Relaxed surfaces of CuNa3Nb4La8O24 (P-1)

Miller indices refer to the conventional cell with roughly a = 8.2 Å, b = 8.2 Å, c = 8.1 Å, alpha = 90.5°, beta = 89.5°, gamma = 87.3°. A slab's termination, or an adsorbate's site, needn't be the most stable one. Unless it was free, the lattice is the bulk crystal's, which may come from another functional.

A (111) slab (3 Cu, 24 La, 9 Na, 12 Nb and 72 O atoms), relaxed in r2SCAN with the first 44 atoms held:
120
Lattice="11.3508 0 0 5.5652 10.0414 0 0 0 30.0744" pbc="T T F"
Cu 5.541 2.966 12.631
Na 11.216 2.966 12.631
Na 8.323 7.987 12.631
Na 13.999 7.987 12.631
O 9.346 1.743 13.375
O 3.685 1.776 13.384
La 16.72 9.842 13.561
La 11.048 9.878 13.563
O 4.912 4.83 13.698
O 10.501 4.914 13.677
O 12.784 6.488 13.939
O 7.125 6.513 13.973
O 4.515 7.614 13.982
O 10.198 7.665 14.036
La 2.6 4.397 14.138
La 8.236 4.393 14.128
O 7.645 9.568 14.153
O 13.319 9.56 14.175
O 6.728 2.147 14.413
O 12.416 2.146 14.439
Nb 2.697 1.197 15.037
Nb 8.372 1.197 15.037
Nb 5.479 6.218 15.037
Nb 11.155 6.218 15.037
O 4.328 0.249 15.635
O 10.016 0.248 15.661
O 3.314 2.868 15.921
O 8.99 2.876 15.9
La 8.358 8.039 15.936
La 14.074 8.043 15.946
O 12.112 4.771 16.039
O 6.443 4.822 16.092
O 3.834 5.923 16.101
O 9.525 5.948 16.135
O 11.809 7.522 16.398
O 6.046 7.605 16.376
La 5.589 2.594 16.514
La 11.262 2.558 16.511
O 1.708 0.618 16.691
O 7.398 0.652 16.7
Na 2.635 4.449 17.443
Na 8.311 4.449 17.443
Cu 5.418 9.47 17.443
Na 11.093 9.47 17.443
Na 5.372 6.561 8.009
O 9.636 5.024 8.492
Cu 10.559 6.604 8.535
O 3.953 5.009 8.639
La 11.178 3.283 8.911
O 10.695 8.391 8.902
O 4.741 8.453 8.859
La 5.465 3.207 9.048
O 1.588 0.049 9.292
O 4.542 1.166 9.291
O 10.264 1.244 9.321
O 7.741 3.145 9.349
O 7.318 0.113 9.362
O 2.057 3.096 9.406
O 12.554 5.79 9.537
O 6.936 5.872 9.468
La 13.874 8.07 9.533
La 8.275 8.128 9.574
Nb 8.432 4.776 10.136
Nb 5.426 9.785 10.082
Nb 11.163 9.828 10.141
Nb 2.757 4.757 10.161
O 10.049 3.791 10.838
O 4.366 3.749 10.961
La 2.746 1.518 11.144
La 8.474 1.536 11.101
O 9.095 6.448 11.051
O 14.735 6.442 11.06
O 6.444 8.302 11.227
O 12.124 8.377 11.322
O 9.491 9.438 11.271
O 15.149 9.439 11.26
O 11.838 1.007 11.596
O 6.135 1.147 11.572
La 5.639 6.14 11.713
La 11.344 6.151 11.743
O 7.43 4.305 11.796
O 13.098 4.252 11.868
O 9.222 8.31 18.167
O 14.892 8.388 18.201
La 5.334 6.306 18.339
La 11.023 6.281 18.34
O 10.607 1.323 18.508
O 4.876 1.426 18.491
O 12.82 3.009 18.845
La 2.634 0.897 18.859
La 8.348 0.88 18.868
O 7.151 2.988 18.865
O 10.219 4.109 18.888
O 7.627 6.038 18.942
O 13.351 6.043 18.899
O 4.561 4.164 18.953
O 6.607 8.687 19.068
O 12.236 8.611 19.173
Nb 8.213 7.726 19.846
Nb 13.883 7.708 19.874
Nb 11.223 2.667 20.039
Nb 5.526 2.642 20.055
O 4.197 6.823 20.422
O 9.837 6.784 20.438
La 2.705 4.529 20.591
La 8.382 4.485 20.566
O 8.91 9.425 20.718
O 6.344 1.017 20.834
O 0.772 1.087 20.838
O 14.475 9.419 20.787
O 9.445 2.408 20.851
O 3.755 2.468 20.891
La 5.423 8.974 20.982
La 11.129 8.847 21.11
O 6.342 3.77 21.337
O 11.939 3.869 21.282
O 12.866 7.222 21.394
O 7.14 7.415 21.379
Na 2.61 1.068 22.074
Na 8.167 1.154 22.072

A (111) slab (3 Cu, 24 La, 9 Na, 12 Nb and 72 O atoms), relaxed in r2SCAN with the first 40 atoms held:
120
Lattice="11.3508 0 0 5.5652 10.0414 0 0 0 29.3312" pbc="T T F"
O 9.223 8.246 12.631
O 14.914 8.28 12.641
La 5.36 6.34 12.82
La 11.032 6.304 12.818
O 4.813 1.376 12.934
O 10.575 1.293 12.955
O 7.097 2.951 13.196
O 12.788 2.976 13.23
O 10.178 4.076 13.239
O 4.51 4.127 13.293
La 2.548 0.856 13.385
La 8.263 0.859 13.395
O 7.631 6.022 13.432
O 13.308 6.03 13.41
O 12.293 8.649 13.696
O 6.606 8.65 13.67
Nb 5.467 2.68 14.294
Nb 11.142 2.68 14.294
Nb 8.25 7.701 14.294
Nb 13.925 7.701 14.294
O 4.206 6.753 14.892
O 9.893 6.752 14.918
La 2.671 4.502 15.193
La 8.386 4.505 15.203
O 8.868 9.38 15.156
O 14.542 9.372 15.178
O 6.424 1.233 15.295
O 0.756 1.284 15.349
O 3.837 2.41 15.392
O 9.497 2.385 15.358
O 11.709 4.068 15.633
O 6.121 3.984 15.654
La 5.467 9.098 15.771
La 11.139 9.062 15.768
O 12.936 7.122 15.947
O 7.276 7.155 15.957
Na 2.623 0.911 16.7
Na 8.298 0.911 16.7
Na 5.406 5.932 16.7
Cu 11.081 5.932 16.7
O 3.705 1.584 7.909
O 9.412 1.611 8.018
O 4.775 4.873 8.238
O 10.51 4.904 8.206
La 11.012 9.961 8.151
La 16.633 9.955 8.167
O 12.942 6.462 8.623
O 4.588 7.766 8.639
O 10.286 7.788 8.612
La 2.549 4.384 8.735
La 8.36 4.417 8.744
O 7.238 6.434 8.668
O 7.482 9.553 8.69
O 13.198 9.569 8.718
O 6.714 2.1 8.917
O 12.39 2.099 8.879
Nb 2.682 1.161 9.4
Nb 5.443 6.193 9.354
Nb 11.171 6.248 9.357
Nb 8.33 1.184 9.506
O 4.28 0.176 10.113
O 10.006 0.18 10.211
La 8.35 7.962 10.295
La 14.038 7.961 10.33
O 3.24 2.822 10.421
O 8.936 2.876 10.443
O 12.15 4.719 10.533
O 6.405 4.821 10.65
O 3.871 5.901 10.614
O 9.543 5.879 10.564
La 11.256 2.632 10.9
La 5.562 2.684 10.916
O 11.8 7.448 10.956
O 6.08 7.632 10.981
O 1.619 0.593 11.26
O 7.389 0.667 11.269
Cu 5.552 9.44 11.628
Na 11.101 9.456 11.842
Na 2.632 4.459 11.895
Na 8.291 4.471 11.901
La 10.98 2.735 17.519
La 5.324 2.751 17.483
O 3.691 4.624 17.544
O 9.397 4.786 17.691
O 4.847 7.881 17.856
O 10.476 7.7 17.998
O 7.659 2.522 18.135
La 8.084 7.37 18.135
La 13.904 7.447 18.066
O 12.681 9.528 18.146
O 4.514 0.507 18.151
O 10.194 0.57 18.17
O 12.487 5.276 18.193
O 7.056 9.526 18.184
O 1.9 2.525 18.286
O 6.647 5.153 18.415
Nb 2.516 4.225 19.131
Nb 8.186 4.117 19.191
Nb 11.055 9.142 19.301
Nb 5.39 9.181 19.329
La 2.704 0.889 19.807
La 8.354 0.927 19.8
O 9.747 3.107 19.855
O 4.048 3.189 19.946
La 10.98 5.715 19.869
O 14.618 5.912 19.958
O 8.656 5.813 20.161
O 6.326 7.658 20.154
O 12.088 7.708 20.167
O 9.348 8.883 20.209
O 15.011 8.949 20.185
La 5.468 5.482 20.332
O 6.196 0.424 20.616
O 0.534 0.464 20.567
Cu 5.451 2.124 20.615
O 6.972 3.561 20.607
O 12.584 4.096 20.585
Na 11.307 2.466 21.321
Na 13.893 7.489 21.437
Na 8.112 7.59 21.515

A (11-1) slab (3 Cu, 24 La, 9 Na, 12 Nb and 72 O atoms), relaxed in r2SCAN with the first 44 atoms held:
120
Lattice="11.3508 0 0 -5.5405 10.0697 0 0 0 30.0339" pbc="T T F"
Na 2.893 1.479 12.618
Na 8.568 1.479 12.618
Cu 0.123 6.514 12.618
Na 5.798 6.514 12.618
O 10.443 0.232 13.339
O 4.76 0.298 13.372
La -2.573 8.364 13.541
La 3.063 8.375 13.541
O 3.572 3.417 13.667
O 9.247 3.399 13.681
O 6.998 5.028 13.935
O 1.31 5.053 13.926
O -1.733 6.145 13.977
O 3.928 6.164 14.006
La 0.171 2.913 14.117
O 0.751 8.082 14.085
La 5.844 2.926 14.151
O 6.513 8.086 14.172
O 7.37 0.631 14.421
O 1.679 0.671 14.435
Nb 2.954 4.736 15.017
Nb 8.629 4.736 15.017
Nb 0.184 9.771 15.017
Nb 5.859 9.771 15.017
O -1.462 8.841 15.613
O 4.229 8.801 15.599
O -0.605 1.385 15.862
O 5.157 1.389 15.949
La 0.064 6.545 15.883
La 5.737 6.558 15.917
O 1.98 3.308 16.028
O 7.641 3.326 16.057
O -1.09 4.444 16.099
O 4.598 4.419 16.108
O -3.338 6.072 16.353
O 2.336 6.054 16.367
La 2.845 1.096 16.493
La 8.481 1.107 16.493
O -4.535 9.24 16.695
O 1.148 9.174 16.662
Na 0.11 2.958 17.416
Cu 5.786 2.958 17.416
Na -2.66 7.993 17.416
Na 3.015 7.993 17.416
Na 0.176 9.904 7.987
Cu 5.471 9.419 8.527
O 4.692 3.494 8.606
O -0.948 3.879 8.785
O -1.845 7.103 8.773
La 8.703 2.159 8.868
O 3.682 6.976 8.858
La 2.92 1.997 8.985
O -4.313 8.587 9
O 3.756 9.905 8.963
O 1.219 8.496 9.261
O -1.683 9.901 9.264
O 6.497 1.523 9.356
O 0.625 1.579 9.381
La 5.879 6.456 9.431
La 0.199 6.404 9.54
O 7.359 4.169 9.594
O 1.726 4.128 9.703
Nb -2.603 8.297 9.99
Nb 3.009 8.283 10.021
Nb 5.73 3.202 10.17
Nb 0.058 3.249 10.269
O 4.107 2.272 10.89
O 9.703 2.352 10.872
O 5.14 4.931 11.053
O -3.652 6.839 11.066
O 4.712 8.014 11.131
O 2.098 6.875 11.232
O -1.035 7.943 11.233
La 0.176 10.062 11.186
La 0.078 0.046 11.267
O -0.447 4.938 11.318
O 2.451 9.584 11.535
O -3.271 9.561 11.55
La 2.862 4.709 11.721
La 8.518 4.668 11.699
O 0.996 2.554 11.937
O 6.688 2.675 11.904
O -0.825 6.661 18.198
O 4.84 6.701 18.197
La -2.566 4.804 18.313
La 3.149 4.785 18.304
O -2.056 9.916 18.49
O 3.64 9.944 18.474
O 6.943 1.561 18.705
O 3.892 2.593 18.726
O 1.255 1.528 18.797
O 9.591 2.632 18.78
O 6.505 4.57 18.89
La 0.241 9.475 18.913
La 5.919 9.469 18.94
O 0.878 4.547 18.989
O -3.905 7.253 19.157
O 1.771 7.264 19.16
Nb 8.604 1.187 19.932
Nb 0.211 6.211 19.899
Nb 5.868 6.216 19.895
Nb 2.919 1.143 19.959
La 5.732 2.891 20.384
La 0.081 2.885 20.469
O 4.356 5.114 20.528
O -1.317 5.139 20.563
O -0.525 7.873 20.638
O 4.642 0.875 20.727
O 5.145 7.858 20.661
O 2.013 9.813 20.709
O 10.292 0.881 20.759
O -3.637 9.778 20.767
La -2.757 7.718 21.042
La 2.889 7.772 21.048
O 7.925 2.537 21.136
O 2.284 2.524 21.167
O 7.044 5.908 21.426
O 1.374 5.963 21.461
Na 2.84 4.43 22.006
Na 8.505 4.403 22.021

A (01-1) slab (2 Cu, 16 La, 6 Na, 8 Nb and 48 O atoms), relaxed in r2SCAN with the first 33 atoms held:
80
Lattice="8.2472 0 0 0.5207 11.4815 0 0 0 26.8518" pbc="T T F"
O 4.601 3.938 11.155
O 2.503 5.762 11.35
La 2.391 3.073 11.748
La 6.649 2.996 11.876
O 2.749 10.808 11.927
Cu 0 0 11.981
Nb 4.124 0 11.981
O 6.019 0.673 12.036
Na 0.26 5.741 11.981
Nb 4.384 5.741 11.981
La 2.119 8.485 12.086
La 6.377 8.409 12.214
O 6.265 5.719 12.612
O 4.167 7.543 12.807
O 3.497 1.498 13.128
O 0.6 3.788 13.216
O 8.196 9.653 13.24
O 5.014 10.421 13.612
O 3.839 4.838 13.684
O 0.955 7.081 13.725
O 0.256 1.061 13.935
O 6.416 2.889 14.26
La 6.321 0.143 14.615
La 2.293 0.11 14.754
O 6.683 7.868 14.801
Na 4.174 2.825 14.877
Nb 8.298 2.825 14.877
Na 4.435 8.565 14.877
Nb 8.558 8.565 14.877
La 6.056 5.539 14.999
O 2.187 9.263 14.953
La 2.028 5.506 15.139
O 1.933 2.76 15.493
O 0.974 1.415 7.957
O 4.551 5.077 7.966
O 0.678 6.769 8.102
O 4.509 10.735 8.11
O 6.717 8.24 8.706
O 8.579 10.227 8.72
La 6.452 5.774 8.779
Na 4.324 2.896 8.886
O 6.604 2.109 8.994
La 2.696 5.785 8.987
Nb 8.567 8.349 9.075
Na 4.569 8.618 9.081
La 6.392 11.266 9.053
Nb 0.241 2.54 9.183
La 2.603 11.137 9.171
O 1.968 3.563 9.383
O 2.308 8.562 9.609
O 7.728 4.285 10.09
O 4.903 6.66 10.316
O 3.75 1.062 10.373
O 0.517 1.579 10.783
O 8.292 7.813 10.899
O 5.323 9.98 10.855
O 8.112 4.575 15.728
O 4.41 0.769 15.959
O 7.836 10.052 16.004
O 3.948 6.806 16.158
O 7.78 1.83 16.54
O 0.702 7.519 16.471
O 5.058 4.21 16.801
O 2.631 11.435 17.252
O 2.58 4.854 17.549
Nb 4.077 0.114 17.702
La 2.35 8.788 17.702
O 4.651 9.666 17.741
Nb 4.193 5.894 17.759
La 6.906 8.684 17.843
Na 8.621 11.358 17.768
La 1.676 2.764 17.881
La 6.122 2.592 18.049
O 6.132 6.392 18.057
O 5.907 0.175 18.234
Cu 7.314 5.126 18.621
O 3.725 1.729 18.677
O 0.499 9.322 18.779
O 3.502 7.09 18.942
O 8.046 3.484 18.983

A (10-1) slab (2 Cu, 16 La, 6 Na, 8 Nb and 48 O atoms), relaxed in r2SCAN with the first 32 atoms held:
80
Lattice="8.2302 0 0 -0.3528 11.6204 0 0 0 27.2845" pbc="T T F"
O 5.738 0.178 11.498
La 6.053 2.776 12.029
La 2.043 2.892 12.079
Nb 3.872 0.102 12.222
Na 7.987 0.102 12.222
O 1.791 5.308 12.186
Nb 3.695 5.913 12.222
Cu 7.81 5.913 12.222
O 5.599 6.518 12.259
La 5.347 8.933 12.366
La 1.337 9.049 12.415
O 2.006 0.027 12.947
O 3.159 7.621 13.119
O 4.235 1.769 13.236
O 7.377 9.712 13.303
O 7.2 4.221 13.554
O 4.204 10.611 13.73
O 7.393 1.419 14.045
O 3.903 5.086 14.016
O -0.095 7.169 14.156
O 1.427 3.081 14.414
La 1.696 5.721 14.873
La 5.96 5.858 14.913
Na 3.662 3.059 15.089
Nb 7.777 3.059 15.089
O 5.72 8.249 15.059
Na 3.485 8.869 15.089
Nb 7.6 8.869 15.089
O 1.25 9.489 15.12
La 1.363 0.259 15.266
La 5.627 0.397 15.306
O 5.897 3.037 15.764
O 7.443 10.095 7.998
O 0.34 1.288 8.397
O 3.846 11.045 8.375
O 7.58 7.018 8.467
O 1.526 8.638 8.952
La 1.75 11.264 9.123
La 5.842 11.519 9.113
Nb 7.869 8.812 9.232
Na 3.894 2.871 9.332
Na 3.731 8.815 9.267
O 6.195 2.371 9.393
Nb 8.138 2.749 9.446
O 1.648 3.639 9.424
La 1.307 6.058 9.666
La 5.93 6.234 9.839
O 5.932 8.69 10.01
O 7.504 4.596 10.093
O 3.557 6.651 10.356
O 0.091 10.263 10.566
O 3.133 1.2 10.714
O 0.066 7.45 11.048
O 0.057 2.047 11.171
O 3.21 10.037 11.238
O 4.245 4.175 11.334
O 7.069 10.597 15.94
O 8.08 4.731 16.071
O 3.398 1.108 16.167
O 2.823 7.207 16.335
O 0.313 1.946 16.664
O 2.964 4.469 16.82
O 7.756 8.106 16.961
O 3.872 10.169 17.052
O 5.341 6.146 17.285
La 5.443 8.597 17.564
Cu 7.286 1.023 17.653
La 1.73 8.717 17.678
Nb 3.543 0.381 17.878
O 1.531 11.106 17.923
O 5.515 0.728 18.043
Na 7.561 5.967 18.022
Nb 3.387 6.002 18.068
La 5.382 3.348 18.223
La 1.32 3.541 18.319
O 1.526 6.087 18.504
O 3.695 7.819 18.816
O 3.145 1.883 18.887
O 7.405 3.8 18.915
O 3.889 4.75 19.342

A (011) slab (2 Cu, 16 La, 6 Na, 8 Nb and 48 O atoms), relaxed in r2SCAN with the first 32 atoms held:
80
Lattice="8.2472 0 0 0.3172 11.5846 0 0 0 27.2685" pbc="T T F"
O 7.102 3.188 11.508
La 6.796 5.784 12.008
La 2.538 5.912 12.082
Nb 0.73 3.123 12.206
Na 4.854 3.123 12.206
O 2.771 8.298 12.152
Nb 0.889 8.916 12.206
Na 5.012 8.916 12.206
La 7.17 0.335 12.33
O 7.254 9.533 12.261
La 2.912 0.463 12.405
O 2.606 3.059 12.905
O 1.438 10.592 13.144
O 5.121 1.07 13.261
O 0.368 4.777 13.268
O 5.69 7.188 13.56
O 0.087 1.995 13.708
O 5.433 4.418 14.042
O 0.684 8.002 13.985
O 4.677 10.14 14.201
O 3.168 6.109 14.403
La 2.866 8.696 14.892
La 6.894 8.836 14.923
Na 0.781 0.273 15.076
Nb 4.905 0.273 15.076
O 3.024 0.904 15.088
Cu 0.94 6.065 15.076
Nb 5.063 6.065 15.076
O 7.102 11.226 15.065
La 3.233 3.294 15.23
La 7.261 3.434 15.261
O 6.958 6.021 15.75
O 5.303 1.406 7.873
O 0.272 2.434 8.373
O 5.236 9.988 8.434
O 4.238 4.335 8.457
O 2.796 0.211 8.763
Nb 4.638 0.236 9.124
Cu 8.041 0.79 9.135
La 2.383 2.609 9.134
La 6.397 3.084 9.09
O 6.597 5.563 9.269
Na 0.708 5.925 9.297
O 2.941 6.751 9.284
Nb 4.652 5.879 9.429
La 3.238 9.156 9.609
La 6.979 9.18 9.7
O 6.959 11.495 10.004
O 5.27 7.703 10.227
O 4.374 1.805 10.368
O 1.037 9.611 10.365
O 1.427 4.249 10.695
O 4.4 10.639 10.936
O 4.548 5.113 11.13
O 1.106 1.475 11.193
O 0.335 7.16 11.303
O 5.443 2.005 15.944
O 1.243 4.196 16.149
O 4.743 7.728 16.081
O 1.696 10.184 16.328
O 4.383 4.936 16.588
O 1.554 7.408 16.737
O 5.07 11.124 16.972
O 0.484 1.51 17.069
O 7.463 9.116 17.277
La 7.431 11.505 17.519
La 2.523 0.084 17.661
Nb 1.085 3.382 17.833
O 2.826 2.498 17.874
O 7.39 3.709 17.894
Na 5.092 3.251 17.96
Na 5.264 8.911 18.045
Nb 1.173 8.916 18.061
La 7.402 6.223 18.153
La 3.297 6.458 18.175
O 3.047 8.986 18.43
O 0.891 10.724 18.834
O 1.508 4.819 18.908
O 5.398 6.671 18.905
O 0.643 7.661 19.296
